Relaxed structures: I4/mmm In(101) on P21/m MoTe2(001)

12 cells of In(101) on 5 of MoTe2(001), with [010] along [100]; the film is strained by +1.1% and −4.3% in the plane and +2.9% along its normal. The learned potential PET-MAD placed the film on the substrate, for up to three pairs of terminations. DFT then relaxed up to 6 Å on each side of the interface, with the rest of the substrate held and the rest of the film rigid, and the same atoms of each slab alone.

The interface (In60Mo20Te40), relaxed in r2SCAN+rVV10:
120
Lattice="0 6.3308 0 -17.4863 0 0 0 0 38.4" pbc="T T F"
Te -16.607 5.041 6.715
Te -13.11 5.041 6.715
Te -9.613 5.041 6.715
Te -6.115 5.041 6.715
Te -2.618 5.041 6.715
Te -14.861 1.897 7.285
Te -11.364 1.897 7.285
Te -7.867 1.897 7.285
Te -4.369 1.897 7.285
Te -0.872 1.897 7.285
Mo -14.86 4.376 8.665
Mo -11.363 4.376 8.665
Mo -7.865 4.376 8.665
Mo -4.368 4.376 8.665
Mo -0.871 4.376 8.665
Mo -16.612 0.332 8.865
Mo -13.115 0.332 8.865
Mo -9.618 0.332 8.865
Mo -6.121 0.332 8.865
Mo -2.623 0.332 8.865
Te -16.611 2.803 10.214
Te -13.113 2.803 10.214
Te -9.616 2.803 10.214
Te -6.119 2.803 10.214
Te -2.622 2.803 10.214
Te -14.863 5.999 10.814
Te -11.366 5.999 10.814
Te -7.869 5.999 10.814
Te -4.372 5.999 10.814
Te -0.874 5.999 10.814
Te -14.878 3.431 13.727
Te -11.35 3.438 13.747
Te -7.861 3.42 13.702
Te -0.842 3.431 13.729
Te -4.367 3.442 13.758
Te -16.605 0.247 14.286
Te -9.587 0.236 14.291
Te -6.134 0.237 14.291
Te -13.114 0.273 14.345
Te -2.602 0.278 14.355
Mo -16.603 4.105 15.701
Mo -13.143 4.098 15.668
Mo -9.555 4.088 15.68
Mo -6.174 4.09 15.683
Mo -2.565 4.1 15.677
Mo -14.939 1.815 15.874
Mo -11.259 1.797 15.86
Mo -7.863 1.797 15.861
Mo -4.474 1.798 15.864
Mo -0.772 1.82 15.88
Te -11.336 5.644 17.189
Te -4.392 5.646 17.183
Te -14.847 5.68 17.219
Te -7.865 5.675 17.235
Te -0.865 5.684 17.224
Te -13.091 2.44 17.745
Te -2.631 2.439 17.749
Te -9.579 2.462 17.825
Te -6.151 2.466 17.826
Te -16.597 2.481 17.866
In -10.952 4.777 20.295
In -4.669 5.106 20.316
In -1.655 5.79 20.275
In -13.925 5.851 20.261
In -7.822 5.921 20.435
In -4.977 1.876 20.927
In -1.934 2.629 20.938
In -16.555 4.143 20.901
In -16.535 1.024 21.035
In -10.709 1.459 21.018
In -13.595 2.724 20.951
In -7.933 2.853 20.982
In -3.213 4.451 23.417
In -11.951 6.039 23.399
In -6.082 6.079 23.403
In -9.051 4.529 23.482
In -14.748 1.208 23.621
In -8.921 1.298 23.636
In -3.156 1.25 23.565
In -0.169 2.798 23.63
In -11.843 2.924 23.628
In -6.082 2.959 23.638
In -14.788 4.426 23.565
In -0.346 5.942 23.55
In -12.661 1.297 26.258
In -6.833 1.297 26.258
In -1.004 1.297 26.258
In -15.576 2.88 26.258
In -9.747 2.88 26.258
In -3.918 2.88 26.258
In -12.661 4.463 26.258
In -6.833 4.463 26.258
In -1.004 4.463 26.258
In -15.576 6.045 26.258
In -9.747 6.045 26.258
In -3.918 6.045 26.258
In -16.594 1.29 28.965
In -10.766 1.29 28.965
In -4.937 1.29 28.965
In -13.68 2.873 28.965
In -7.851 2.873 28.965
In -2.022 2.873 28.965
In -16.594 4.455 28.965
In -10.766 4.455 28.965
In -4.937 4.455 28.965
In -13.68 6.038 28.965
In -7.851 6.038 28.965
In -2.022 6.038 28.965
In -14.709 1.3 31.713
In -8.88 1.3 31.713
In -3.051 1.3 31.713
In -11.794 2.883 31.713
In -5.966 2.883 31.713
In -0.137 2.883 31.713
In -14.709 4.466 31.713
In -8.88 4.466 31.713
In -3.051 4.466 31.713
In -11.794 6.048 31.713
In -5.966 6.048 31.713
In -0.137 6.048 31.713

The strained slab of I4/mmm In(101) alone (In60), relaxed in r2SCAN+rVV10:
60
Lattice="0 6.3308 0 -17.4863 0 0 0 0 24" pbc="T T F"
In -16.464 1.281 6.504
In -10.635 1.281 6.506
In -4.808 1.28 6.507
In -13.55 2.863 6.506
In -7.723 2.87 6.508
In -1.893 2.865 6.506
In -16.465 4.447 6.507
In -10.637 4.446 6.506
In -4.807 4.446 6.505
In -13.551 6.028 6.506
In -7.722 6.035 6.504
In -1.893 6.03 6.507
In -14.789 1.287 9.259
In -8.96 1.277 9.26
In -3.132 1.288 9.261
In -11.874 2.868 9.26
In -6.047 2.866 9.262
In -0.217 2.873 9.26
In -8.96 4.444 9.26
In -14.789 4.452 9.261
In -3.132 4.452 9.26
In -11.875 6.033 9.261
In -6.045 6.031 9.259
In -0.217 6.039 9.261
In -12.99 1.3 12.003
In -7.162 1.3 12.003
In -1.333 1.3 12.003
In -15.905 2.882 12.003
In -10.076 2.882 12.003
In -4.247 2.882 12.003
In -12.99 4.465 12.003
In -7.162 4.465 12.003
In -1.333 4.465 12.003
In -15.905 6.048 12.003
In -10.076 6.048 12.003
In -4.247 6.048 12.003
In -16.923 1.292 14.71
In -11.094 1.292 14.71
In -5.266 1.292 14.71
In -14.009 2.875 14.71
In -8.18 2.875 14.71
In -2.351 2.875 14.71
In -16.923 4.458 14.71
In -11.094 4.458 14.71
In -5.266 4.458 14.71
In -14.009 6.04 14.71
In -8.18 6.04 14.71
In -2.351 6.04 14.71
In -15.038 1.302 17.459
In -9.209 1.302 17.459
In -3.38 1.302 17.459
In -12.123 2.885 17.459
In -6.294 2.885 17.459
In -0.466 2.885 17.459
In -15.038 4.468 17.459
In -9.209 4.468 17.459
In -3.38 4.468 17.459
In -12.123 6.051 17.459
In -6.294 6.051 17.459
In -0.466 6.051 17.459

The interface (In60Mo20Te40), relaxed in r2SCAN+rVV10:
120
Lattice="0 6.3308 0 -17.4863 0 0 0 0 38.4" pbc="T T F"
Te -14.863 3.628 6.707
Te -11.366 3.628 6.707
Te -7.869 3.628 6.707
Te -4.371 3.628 6.707
Te -0.874 3.628 6.707
Te -16.612 0.441 7.279
Te -13.115 0.441 7.279
Te -9.618 0.441 7.279
Te -6.12 0.441 7.279
Te -2.623 0.441 7.279
Mo -16.611 4.297 8.655
Mo -13.113 4.297 8.655
Mo -9.616 4.297 8.655
Mo -6.119 4.297 8.655
Mo -2.622 4.297 8.655
Mo -14.866 2.01 8.858
Mo -11.368 2.01 8.858
Mo -7.871 2.01 8.858
Mo -4.374 2.01 8.858
Mo -0.877 2.01 8.858
Te -14.87 5.863 10.206
Te -11.373 5.863 10.206
Te -7.876 5.863 10.206
Te -4.378 5.863 10.206
Te -0.881 5.863 10.206
Te -16.612 2.672 10.808
Te -13.115 2.672 10.808
Te -9.617 2.672 10.808
Te -6.12 2.672 10.808
Te -2.623 2.672 10.808
Te -13.124 0.034 13.75
Te -9.585 0.044 13.717
Te -16.614 0.064 13.694
Te -6.147 0.052 13.716
Te -2.619 0.031 13.771
Te -4.385 3.237 14.342
Te -14.894 3.276 14.274
Te -7.862 3.26 14.268
Te -0.85 3.275 14.294
Te -11.357 3.216 14.35
Mo -14.934 5.745 15.682
Mo -11.311 5.73 15.664
Mo -7.859 5.726 15.698
Mo -4.45 5.732 15.68
Mo -0.791 5.745 15.691
Mo -13.259 1.705 15.845
Mo -16.61 1.707 15.854
Mo -9.496 1.682 15.857
Mo -6.198 1.686 15.866
Mo -2.53 1.705 15.86
Te -9.615 4.145 17.206
Te -6.121 4.145 17.224
Te -16.609 4.155 17.244
Te -13.145 4.19 17.171
Te -2.604 4.193 17.178
Te -11.385 1.077 17.711
Te -4.359 1.066 17.75
Te -14.906 1.038 17.827
Te -0.84 1.048 17.821
Te -7.86 1.023 17.862
In -10.487 4.058 20.239
In -5.294 4.025 20.279
In -13.486 4.912 20.293
In -2.285 4.924 20.288
In -16.629 3.879 20.443
In -4.985 0.817 20.949
In -10.828 0.9 20.91
In -13.838 1.847 20.947
In -7.932 5.716 20.9
In -16.69 0.602 20.977
In -2.036 1.882 20.984
In -7.895 2.496 21.033
In -14.948 3.783 23.45
In -3.315 3.773 23.353
In -12.069 5.4 23.407
In -9.207 3.909 23.541
In -0.432 5.302 23.475
In -14.91 0.567 23.627
In -3.236 0.569 23.63
In -9.038 0.721 23.616
In -0.298 2.193 23.612
In -12.005 2.272 23.572
In -6.125 2.313 23.63
In -6.162 5.422 23.562
In -12.785 0.641 26.252
In -6.956 0.641 26.252
In -1.128 0.641 26.252
In -15.7 2.224 26.252
In -9.871 2.224 26.252
In -4.042 2.224 26.252
In -12.785 3.807 26.252
In -6.956 3.807 26.252
In -1.128 3.807 26.252
In -15.7 5.39 26.252
In -9.871 5.39 26.252
In -4.042 5.39 26.252
In -16.718 0.634 28.959
In -10.889 0.634 28.959
In -5.061 0.634 28.959
In -13.804 2.217 28.959
In -7.975 2.217 28.959
In -2.146 2.217 28.959
In -16.718 3.8 28.959
In -10.889 3.8 28.959
In -5.061 3.8 28.959
In -13.804 5.382 28.959
In -7.975 5.382 28.959
In -2.146 5.382 28.959
In -14.832 0.644 31.708
In -9.004 0.644 31.708
In -3.175 0.644 31.708
In -11.918 2.227 31.708
In -6.089 2.227 31.708
In -0.261 2.227 31.708
In -14.832 3.81 31.708
In -9.004 3.81 31.708
In -3.175 3.81 31.708
In -11.918 5.393 31.708
In -6.089 5.393 31.708
In -0.261 5.393 31.708
